Relaxed crystal structures

CaB2N2H10 (C2), relaxed in r2SCAN+rVV10:
{"group": "C2", "cell": {"a": 9.037, "b": 4.201, "c": 6.316, "beta": 93.45}, "sites": [["Ca", "2a", 0, 0, 0], ["B", "4c", 0.1713, 0.5087, 0.2168], ["N", "4c", 0.1679, 0.098, 0.7147], ["H", "4c", 0.0746, 0.6628, 0.3026], ["H", "4c", 0.1356, -0.0133, 0.5767], ["H", "4c", 0.1515, 0.2281, 0.2593], ["H", "4c", 0.1474, 0.5388, 0.0211], ["H", "4c", 0.1569, 0.3338, 0.6812]]}

Cs2Sn(NH2)6 (P-3), relaxed in r2SCAN+rVV10:
{"group": "P-3", "cell": {"a": 6.869, "c": 5.554}, "sites": [["Cs", "2d", "1/3", "2/3", 0.2402], ["Sn", "1a", 0, 0, 0], ["N", "6g", 0.1071, 0.3028, 0.7824], ["H", "6g", 0.0682, 0.2584, 0.6064], ["H", "6g", 0.1269, 0.7226, 0.7853]]}

ZnN2H4Te (P1), relaxed in r2SCAN+rVV10:
{"group": "P1", "cell": {"a": 4.189, "b": 6.858, "c": 7.216, "alpha": 92.53, "beta": 99.43, "gamma": 89.82}, "sites": [["Zn", "1a", 0.2317, 0, 0.4484], ["Zn", "1a", 0.7668, 0.5032, 0.5508], ["N", "1a", 0.1691, 0.8671, 0.1798], ["N", "1a", 0.8372, 0.3929, 0.8177], ["N", "1a", 0.3991, 0.9354, 0.0679], ["N", "1a", 0.6123, 0.4725, 0.9329], ["H", "1a", 0.0749, 0.413, 0.8797], ["H", "1a", 0.9335, 0.886, 0.1163], ["H", "1a", 0.2045, 0.7208, 0.1947], ["H", "1a", 0.7972, 0.2458, 0.8009], ["H", "1a", 0.2954, 0.9221, 0.9293], ["H", "1a", 0.7051, 0.4518, 0.0707], ["H", "1a", 0.4233, 0.0819, 0.099], ["H", "1a", 0.6108, 0.6197, 0.917], ["Te", "1a", 0.2143, 0.3696, 0.3678], ["Te", "1a", 0.7852, 0.8809, 0.629]]}
